Relaxed crystal structures

PCl9 (P4/nmm), relaxed in r2SCAN+D4:
{"group": "P4/nmm", "origin": 2, "cell": {"a": 9.993, "c": 5.853}, "sites": [["P", "2a", 0.75, 0.25, 0], ["Cl", "2c", 0.25, 0.25, 0.2279], ["Cl", "8i", 0.25, 0.5905, 0.809], ["Cl", "8j", 0.0685, 0.0685, 0.4263]]}

(P3N3Cl6)(Cl2) (P1), relaxed in r2SCAN+D4:
{"group": "P1", "cell": {"a": 8.591, "b": 7.52, "c": 5.998, "alpha": 64.95, "beta": 87.24, "gamma": 92.92}, "sites": [["P", "1a", 0.1509, 0.122, 0], ["P", "1a", 0.8273, 0.0878, 0.0321], ["P", "1a", -0.0095, 0.796, -0.0117], ["N", "1a", 0.1496, 0.9191, -0.0242], ["N", "1a", -0.0119, 0.2028, 0.0258], ["N", "1a", 0.8328, 0.8946, -0.0106], ["Cl", "1a", 0.2751, 0.1018, 0.2816], ["Cl", "1a", 0.2803, 0.3279, 0.7115], ["Cl", "1a", 0.7038, 0.0272, 0.3521], ["Cl", "1a", 0.6945, 0.2702, 0.785], ["Cl", "1a", -0.0171, 0.5344, 0.2826], ["Cl", "1a", -0.0004, 0.715, 0.7122], ["Cl", "1a", 0.3946, 0.6998, 0.0771], ["Cl", "1a", 0.5622, 0.508, 0.1814]]}

PCl9 (C2), relaxed in r2SCAN+D4:
{"group": "I2", "cell": {"a": 6.912, "b": 5.722, "c": 15.68, "beta": 92.17}, "sites": [["P", "2b", 0.5, 0, 0], ["Cl", "2a", 0, 0.6345, 0], ["Cl", "4c", 0.0216, 0.7697, 0.1565], ["Cl", "4c", 0.0537, 0.8581, 0.2859], ["Cl", "4c", 0.2729, 0.2048, -0.0001], ["Cl", "4c", 0.5102, 0.8019, 0.1012]]}

PCl9 (C2), relaxed in r2SCAN+rVV10:
{"group": "I2", "cell": {"a": 6.838, "b": 5.615, "c": 15.743, "beta": 92.47}, "sites": [["P", "2b", 0.5, 0, 0], ["Cl", "2a", 0, 0.6475, 0], ["Cl", "4c", 0.0257, 0.7739, 0.1573], ["Cl", "4c", 0.0653, 0.8525, 0.2868], ["Cl", "4c", 0.271, 0.2101, 0.0003], ["Cl", "4c", 0.5126, 0.7978, 0.1007]]}

PBrCl8 (Imm2), relaxed in r2SCAN+D4:
{"group": "Imm2", "cell": {"a": 6.959, "b": 15.14, "c": 6.215}, "sites": [["P", "2a", 0, 0, 0], ["Br", "2b", 0, 0.5, 0.1158], ["Cl", "4c", 0.2266, 0, 0.1867], ["Cl", "4d", 0, 0.1047, 0.8181], ["Cl", "4d", 0, 0.2049, 0.3769], ["Cl", "4d", 0, 0.3393, 0.273]]}

PBrCl8 (P1), relaxed in r2SCAN+D4:
{"group": "P1", "cell": {"a": 7.753, "b": 5.872, "c": 7.845, "alpha": 76.46, "beta": 72.13, "gamma": 100.64}, "sites": [["P", "1a", 0.5, 0, 0], ["Br", "1a", 0.8491, 0.56, 0.2718], ["Cl", "1a", 0.0917, 0.5699, -0.0225], ["Cl", "1a", 0.6088, 0.5223, 0.5513], ["Cl", "1a", 0.0669, 0.9336, 0.6942], ["Cl", "1a", 0.0283, 0.2001, 0.498], ["Cl", "1a", 0.3067, 0.172, 0.0025], ["Cl", "1a", 0.7294, 0.2251, -0.0177], ["Cl", "1a", 0.4087, 0.733, 0.2366], ["Cl", "1a", 0.5605, 0.8699, 0.7889]]}

(PCl4)(Cl2)(Br3) (P1), relaxed in r2SCAN+D4:
{"group": "P1", "cell": {"a": 7.996, "b": 6.503, "c": 6.866, "alpha": 76.89, "beta": 74.26, "gamma": 101.76}, "sites": [["P", "1a", 0.5, 0, 0], ["Br", "1a", 0.9279, 0.623, 0.1355], ["Br", "1a", 0.1751, 0.6198, 0.7926], ["Br", "1a", 0.6928, 0.5946, 0.4706], ["Cl", "1a", 0.1172, 0.9829, 0.5494], ["Cl", "1a", 0.0514, 0.2487, 0.378], ["Cl", "1a", 0.3307, 0.1589, -0.0665], ["Cl", "1a", 0.6631, 0.1818, 1.1024], ["Cl", "1a", 0.3684, 0.7194, 0.2156], ["Cl", "1a", 0.643, 0.9467, 0.7475]]}

(PCl4)(Cl2)(Br3) (P1), relaxed in r2SCAN+D4:
{"group": "P1", "cell": {"a": 9.263, "b": 11.264, "c": 6.853, "alpha": 96.4, "beta": 67.34, "gamma": 106.78}, "sites": [["P", "1a", 0.25, 0.75, 0], ["P", "1a", 0.7258, 0.2302, -0.0358], ["Br", "1a", 0.7859, 0.8229, 0.045], ["Br", "1a", 0.2611, 0.348, 0.11], ["Br", "1a", 0.3712, 0.2136, 0.764], ["Br", "1a", 0.9123, 0.6991, 0.7138], ["Br", "1a", 0.6471, 0.9338, 0.377], ["Br", "1a", 0.1434, 0.4621, 0.4343], ["Cl", "1a", 0.5293, 0.4214, 0.5158], ["Cl", "1a", 0.0329, 0.9267, 0.4906], ["Cl", "1a", 0.1187, 0.0974, 0.3376], ["Cl", "1a", 0.636, 0.584, 0.3276], ["Cl", "1a", 0.2511, 0.9032, 0.8897], ["Cl", "1a", 0.3671, 0.7952, 0.1929], ["Cl", "1a", 0.0277, 0.654, 0.1465], ["Cl", "1a", 0.3622, 0.6539, 0.7664], ["Cl", "1a", 0.7397, 0.3942, 0.8805], ["Cl", "1a", 0.9015, 0.2463, 0.0654], ["Cl", "1a", 0.5155, 0.1639, 0.1852], ["Cl", "1a", 0.7515, 0.1178, 0.7221]]}

PI3Cl6 (P1), relaxed in r2SCAN+D4:
{"group": "P1", "cell": {"a": 8.263, "b": 7.985, "c": 6.303, "alpha": 73.03, "beta": 75.44, "gamma": 108.82}, "sites": [["P", "1a", 0.5, 0, 0], ["I", "1a", 0.7968, 0.5889, 0.28], ["I", "1a", 0.0537, 0.5728, 0.8413], ["I", "1a", 0.5632, 0.5873, 0.6855], ["Cl", "1a", 0.0825, 0.8948, 0.5644], ["Cl", "1a", 0.0298, 0.2588, 0.1286], ["Cl", "1a", 0.3249, 0.0517, 0.8657], ["Cl", "1a", 0.5542, 0.1453, 0.1933], ["Cl", "1a", 0.3905, 0.7224, 0.1982], ["Cl", "1a", 0.7315, 1.0733, 0.742]]}

PBr4Cl5 (P1), relaxed in r2SCAN+D4:
{"group": "P1", "cell": {"a": 9.284, "b": 11.15, "c": 7.101, "alpha": 98.08, "beta": 67.73, "gamma": 106.65}, "sites": [["P", "1a", 0.25, 0.75, 0], ["P", "1a", 0.7191, 0.2162, 0.9855], ["Br", "1a", 0.769, 0.8087, 0.0727], ["Br", "1a", 0.2603, 0.3627, 0.1333], ["Br", "1a", 0.3665, 0.2182, 0.7979], ["Br", "1a", 0.8945, 0.6836, 0.7432], ["Br", "1a", 0.6314, 0.9258, 0.3916], ["Br", "1a", 0.1492, 0.4834, 0.4464], ["Br", "1a", 0.014, 0.9127, 0.5305], ["Br", "1a", 0.1109, 0.1078, 0.3649], ["Cl", "1a", 0.5295, 0.4142, 0.5548], ["Cl", "1a", 0.6436, 0.5692, 0.3588], ["Cl", "1a", 0.2344, 0.8981, 0.8982], ["Cl", "1a", 0.3673, 0.8061, 0.1873], ["Cl", "1a", 0.0355, 0.6465, 0.1399], ["Cl", "1a", 0.3697, 0.6555, 0.7726], ["Cl", "1a", 0.7526, 0.3804, 0.8869], ["Cl", "1a", 0.8943, 0.2232, 0.0793], ["Cl", "1a", 0.5118, 0.172, 0.2057], ["Cl", "1a", 0.722, 0.09, 0.7643]]}

P2Br7Cl11 (P1), relaxed in r2SCAN+D4:
{"group": "P1", "cell": {"a": 9.308, "b": 10.943, "c": 7.313, "alpha": 98.68, "beta": 66.66, "gamma": 106.76}, "sites": [["P", "1a", 0.25, 0.75, 0], ["P", "1a", 0.7547, 0.2125, 0.9343], ["Br", "1a", 0.783, 0.8067, 0.058], ["Br", "1a", 0.2755, 0.3804, 0.1397], ["Br", "1a", 0.3703, 0.2272, 0.822], ["Br", "1a", 0.9272, 0.6905, 0.7319], ["Br", "1a", 0.6327, 0.919, 0.377], ["Cl", "1a", 0.1803, 0.5049, 0.4259], ["Br", "1a", 0.0528, 0.9305, 0.5354], ["Br", "1a", 0.1455, 0.1308, 0.3812], ["Cl", "1a", 0.5279, 0.4109, 0.5544], ["Cl", "1a", 0.6437, 0.5551, 0.3412], ["Cl", "1a", 0.2375, 0.908, 0.9192], ["Cl", "1a", 0.3837, 0.7972, 0.161], ["Cl", "1a", 0.0346, 0.651, 0.1549], ["Cl", "1a", 0.3496, 0.6504, 0.7633], ["Cl", "1a", 0.8043, 0.3814, 0.8342], ["Cl", "1a", 0.9383, 0.2, -0.009], ["Cl", "1a", 0.5607, 0.1894, 0.1758], ["Cl", "1a", 0.7197, 0.0813, 0.7323]]}

P2Br7Cl11 (P1), relaxed in r2SCAN+D4:
{"group": "P1", "cell": {"a": 9.125, "b": 10.852, "c": 7.425, "alpha": 98.73, "beta": 66.84, "gamma": 107.12}, "sites": [["P", "1a", 0.25, 0.75, 0], ["P", "1a", 0.7369, 0.2041, 0.956], ["Br", "1a", 0.7545, 0.7912, 0.082], ["Br", "1a", 0.2663, 0.372, 0.1607], ["Cl", "1a", 0.3579, 0.2181, 0.855], ["Br", "1a", 0.883, 0.6738, 0.7523], ["Br", "1a", 0.6162, 0.9075, 0.3986], ["Br", "1a", 0.1664, 0.5054, 0.4512], ["Br", "1a", 0.0143, 0.9115, 0.5514], ["Br", "1a", 0.1189, 0.1112, 0.3901], ["Cl", "1a", 0.5128, 0.3874, 0.5933], ["Cl", "1a", 0.6343, 0.5283, 0.3764], ["Cl", "1a", 0.2266, 0.8945, 0.8949], ["Cl", "1a", 0.3644, 0.8182, 0.1817], ["Cl", "1a", 0.0333, 0.6381, 0.1376], ["Cl", "1a", 0.3804, 0.6527, 0.7867], ["Cl", "1a", 0.7788, 0.3743, 0.8623], ["Cl", "1a", 0.9333, 0.1935, -0.0062], ["Cl", "1a", 0.5482, 0.1794, 0.2024], ["Cl", "1a", 0.693, 0.0716, 0.7606]]}

P2Br7Cl11 (P1), relaxed in r2SCAN+D4:
{"group": "P1", "cell": {"a": 9.369, "b": 11.29, "c": 6.87, "alpha": 97.27, "beta": 67.67, "gamma": 106.9}, "sites": [["P", "1a", 0.25, 0.75, 0], ["P", "1a", 0.7416, 0.217, 0.9576], ["Br", "1a", 0.7835, 0.8053, 0.0393], ["Br", "1a", 0.2776, 0.3479, 0.1082], ["Br", "1a", 0.3886, 0.2108, 0.7692], ["Br", "1a", 0.9088, 0.6792, 0.7186], ["Br", "1a", 0.646, 0.9225, 0.3723], ["Br", "1a", 0.1609, 0.4712, 0.4227], ["Cl", "1a", 0.0406, 0.9331, 0.4985], ["Br", "1a", 0.1365, 0.114, 0.3379], ["Cl", "1a", 0.5401, 0.4231, 0.5201], ["Cl", "1a", 0.6411, 0.5789, 0.3277], ["Cl", "1a", 0.2487, 0.8966, 0.8772], ["Cl", "1a", 0.3728, 0.805, 0.1854], ["Cl", "1a", 0.0318, 0.6586, 0.1553], ["Cl", "1a", 0.3551, 0.6453, 0.776], ["Cl", "1a", 0.7703, 0.3833, 0.8714], ["Cl", "1a", 0.9198, 0.2204, 0.0431], ["Cl", "1a", 0.5393, 0.167, 0.1916], ["Cl", "1a", 0.7409, 0.0982, 0.7246]]}

(PCl4)(Cl2)(Br3) (P1), relaxed in r2SCAN+D4:
{"group": "P1", "cell": {"a": 9.396, "b": 11.338, "c": 6.786, "alpha": 97.24, "beta": 67.59, "gamma": 107.72}, "sites": [["P", "1a", 0.25, 0.75, 0], ["P", "1a", 0.7503, 0.211, 0.9649], ["Br", "1a", 0.7812, 0.794, 0.045], ["Br", "1a", 0.2946, 0.3405, 0.1022], ["Cl", "1a", 0.4113, 0.2087, 0.7888], ["Br", "1a", 0.9072, 0.6688, 0.7231], ["Br", "1a", 0.6469, 0.9127, 0.3785], ["Br", "1a", 0.1704, 0.4655, 0.4064], ["Cl", "1a", 0.0447, 0.9312, 0.5084], ["Br", "1a", 0.1463, 0.1122, 0.3426], ["Cl", "1a", 0.5462, 0.4182, 0.5358], ["Cl", "1a", 0.6395, 0.5705, 0.3391], ["Cl", "1a", 0.2499, 0.8957, 0.8742], ["Cl", "1a", 0.3776, 0.806, 0.1821], ["Cl", "1a", 0.0317, 0.6594, 0.1646], ["Cl", "1a", 0.3491, 0.6434, 0.7744], ["Cl", "1a", 0.7836, 0.3777, 0.8757], ["Cl", "1a", 0.9311, 0.2124, 0.0435], ["Cl", "1a", 0.5509, 0.1639, 0.2086], ["Cl", "1a", 0.7416, 0.0914, 0.7327]]}

PBr4Cl5 (P1), relaxed in r2SCAN+rVV10:
{"group": "P1", "cell": {"a": 9.213, "b": 11.273, "c": 6.677, "alpha": 99.41, "beta": 69.54, "gamma": 109.14}, "sites": [["P", "1a", 0.25, 0.75, 0], ["P", "1a", 0.744, 0.2431, 1.0302], ["Br", "1a", 0.7683, 0.8304, 0.0746], ["Br", "1a", 0.2817, 0.3522, 0.0692], ["Br", "1a", 0.3869, 0.2126, 0.7292], ["Br", "1a", 0.8726, 0.692, 0.7312], ["Br", "1a", 0.6528, 0.9585, 0.3997], ["Br", "1a", 0.166, 0.4755, 0.4017], ["Br", "1a", 0.0114, 0.9193, 0.5056], ["Br", "1a", 0.1218, 0.108, 0.3142], ["Cl", "1a", 0.5284, 0.4296, 0.4968], ["Cl", "1a", 0.6305, 0.5924, 0.3199], ["Cl", "1a", 0.2492, 0.8907, 0.8638], ["Cl", "1a", 0.3614, 0.8179, 0.2136], ["Cl", "1a", 0.0271, 0.6503, 0.1306], ["Cl", "1a", 0.369, 0.6471, 0.7861], ["Cl", "1a", 0.7691, 0.3857, 0.8753], ["Cl", "1a", 0.8542, 0.3077, 0.2456], ["Cl", "1a", 0.5134, 0.1611, 0.1583], ["Cl", "1a", 0.8464, 0.1244, 0.8321]]}
